Relaxed surfaces of AgHf2In5B8O24 (R-3)

Miller indices refer to the conventional cell with roughly a = 4.9 Å, c = 62.9 Å. A slab's termination, or an adsorbate's site, needn't be the most stable one. Unless it was free, the lattice is the bulk crystal's, which may come from another functional.

A (0001) slab (2 Ag, 16 B, 4 Hf, 10 In and 48 O atoms), relaxed in r2SCAN:
80
Lattice="4.8631 0 0 0 8.4231 0 0 0 36.0542" pbc="T T F"
Ag 0.024 8.408 7.847
O 4.018 1.72 9.021
O 1.321 2.634 9.117
B 4.84 2.825 9.073
O 3.807 6.843 9.104
B 2.45 6.997 9.111
O 1.949 8.279 9.068
O 4.283 4.048 9.17
O 1.626 5.937 9.188
Hf 2.427 1.456 10.2
Hf 0.009 5.568 10.232
O 3.472 0.049 11.588
B 4.854 0 11.604
O 0.719 1.178 11.585
O 3.09 2.986 11.61
B 2.442 4.211 11.625
O 1.063 4.251 11.637
O 3.173 5.379 11.64
O 0.642 7.21 11.625
In 0.006 2.8 12.887
In 2.429 7.026 12.872
O 1.743 0.212 14.166
B 2.434 1.403 14.168
O 3.813 1.4 14.166
O 1.747 2.597 14.169
O 4.181 4.415 14.175
O 1.377 5.625 14.175
B 4.862 5.615 14.171
O 4.164 6.805 14.175
In 2.432 4.216 15.455
In 0.001 8.418 15.456
O 0.689 1.613 16.739
B 0 2.807 16.74
O 3.485 2.807 16.739
O 0.69 4 16.743
O 3.121 5.826 16.744
O 1.054 7.02 16.744
B 2.432 7.02 16.742
O 3.12 8.214 16.74
In 2.432 1.404 18.027
In 0 5.615 18.027
B 0 0.001 19.314
O 1.378 0 19.315
O 4.174 1.195 19.315
O 1.743 3.017 19.314
B 2.431 4.211 19.312
O 3.809 4.211 19.31
O 1.742 5.404 19.31
O 4.173 7.231 19.312
In 4.862 2.813 20.598
In 2.431 7.015 20.599
O 3.116 0.21 21.885
O 1.05 1.408 21.888
B 2.429 1.405 21.887
O 3.12 2.596 21.888
O 0.699 4.426 21.879
B 0.001 5.615 21.883
O 3.486 5.606 21.879
O 0.682 6.816 21.879
In 4.857 0.008 23.167
In 2.435 4.205 23.182
B 0.009 2.808 24.45
O 4.221 4.021 24.43
O 1.69 5.852 24.415
B 2.421 7.02 24.429
O 3.8 6.98 24.417
O 1.773 8.245 24.444
O 4.144 1.63 24.469
O 1.391 2.759 24.466
Hf 4.854 5.663 25.823
Hf 2.436 1.352 25.854
O 3.543 0.173 26.937
B 2.413 4.233 26.944
O 1.056 4.388 26.95
O 3.237 5.294 26.866
O 0.58 7.183 26.884
O 0.845 1.087 27.033
O 2.914 2.952 26.986
B 0.023 8.406 26.981
Ag 4.839 2.823 28.208

A (0001) slab (1 Ag, 8 B, 2 Hf, 5 In and 24 O atoms), relaxed in r2SCAN with the first 20 atoms held:
40
Lattice="4.8631 0 0 -2.4316 4.2116 0 0 0 34.4563" pbc="T T F"
In 0 2.808 12.879
O 1.746 0.208 14.171
B 2.432 1.404 14.169
O 3.81 1.408 14.171
O 1.739 2.596 14.171
In 0 0 15.455
O 0.689 1.614 16.741
O -1.378 2.808 16.741
B 0 2.808 16.741
O 0.689 4.001 16.741
In 2.432 1.404 18.027
B 0 0 19.313
O 1.378 0 19.313
O -0.689 1.194 19.313
O 1.742 3.018 19.313
In 0 2.808 20.599
O 3.124 0.212 21.883
O 1.053 1.4 21.883
B 2.432 1.404 21.885
O 3.117 2.6 21.883
Ag 0 0 7.585
O -0.811 1.71 9.083
O 1.357 2.654 9.083
B 0 2.808 9.067
O -0.545 4.06 9.083
Hf 2.432 1.404 10.219
B 0 0 11.582
O 3.482 0.045 11.571
O 0.729 1.174 11.571
O 3.083 2.993 11.571
In 0 0 23.226
O -0.744 1.645 24.428
O 1.379 2.745 24.428
B 0 2.808 24.439
O -0.635 4.034 24.428
Hf 2.432 1.404 25.882
O 3.514 0.133 26.915
O 0.79 1.102 26.915
O 2.991 2.977 26.915
B 0 0 26.969
